Computed properties of LuSbCl6 (C2)

This crystal was modelled from LuSbI6 (C2; itself a constructed crystal) by replacing I by Cl.

How was it computed?
HSE06+D3: hybrid DFT (VASP), gave the structure
r2SCAN+D3(BJ): meta-GGA DFT (our DFT code), relaxed for itself
MACE-MPA-0+D3(BJ): machine-learned potential, relaxed for itself

Computing times, on virtual CPUs of a shared AMD EPYC server
Method | k-points | One run
HSE06+D3 (VASP) | 2×2×2 | not given
r2SCAN+D3(BJ) (our DFT code) | 4×4×4 | 62 s on 1 CPU
r2SCAN (GPAW) | 4×4×4 | not given
HSEsol (our DFT code) | 2×2×2 | 38 s on 1 CPU
HSE06+BSE (VASP) | 4×4×4 | not given
MACE-MPA-0+D3(BJ) | n/a | under 1 s on 1 CPU
One run is the wall time to compute the 8-atom cell from scratch, at fixed geometry with those k-points, plus any analysis of its bands, orbitals and charges, which differs between methods. Semilocal runs correct the energies, forces and stresses of HSE06+D3 (VASP) for a coarse k-mesh, and a single run's time leaves them out. The time of a method with +BSE in its name includes its semilocal bands and screening, but not the run whose gap it borrows.

Spin-orbit coupling is left out of the properties listed below, though the crystal holds Sb. HSE06+D3 (VASP): In tests on layered crystals, this functional mostly had a layer's own lattice within 1%, but put the layers 2 to 3% too far apart. The HSE06+D3 k-mesh is coarse, which can put its gap about 0.1 eV off.

What does the calculation predict?
Property | HSE06+D3 | r2SCAN+D3(BJ) | MACE-MPA-0+D3(BJ)
Band gap (eV) | 4.48 | 3.83 | n/a
Formation energy (eV/atom) | n/a | −1.814 | −1.787
Volume per atom (Å³) | 30.61 | 29.18 | 29.62
Bulk modulus (GPa) | n/a | n/a | 11
Harmonic-mean electron mass (m_e) | n/a | 3.327 | n/a

In HSE06+D3 the gap is nearly direct; the conduction edge is mainly Sb p and Cl p. Local-orbital PBEsol+D3(BJ) in the program SIESTA disagrees on the volume per atom, giving 25.89 Å³.

What is known of its stability?
At 0 K, HSE06+D3 finds no imaginary vibration at the zone centre.

Where are the atoms?
The crystal is monoclinic (C2). Its primitive cell in POSCAR format:
LuSbCl6
1.0
-6.7903 -0.0027 0.0052
3.3922 -5.8822 0.0052
1.1198 1.9392 6.1255
Sb Cl Lu
1 6 1
Direct
0.667 0.333 0
0.0539 0.3813 0.242
0.6187 0.9461 0.758
0.2502 0.2297 0.7636
0.7703 0.7498 0.2364
0.4052 0.099 0.2372
0.901 0.5948 0.7628
0.9996 0.0004 0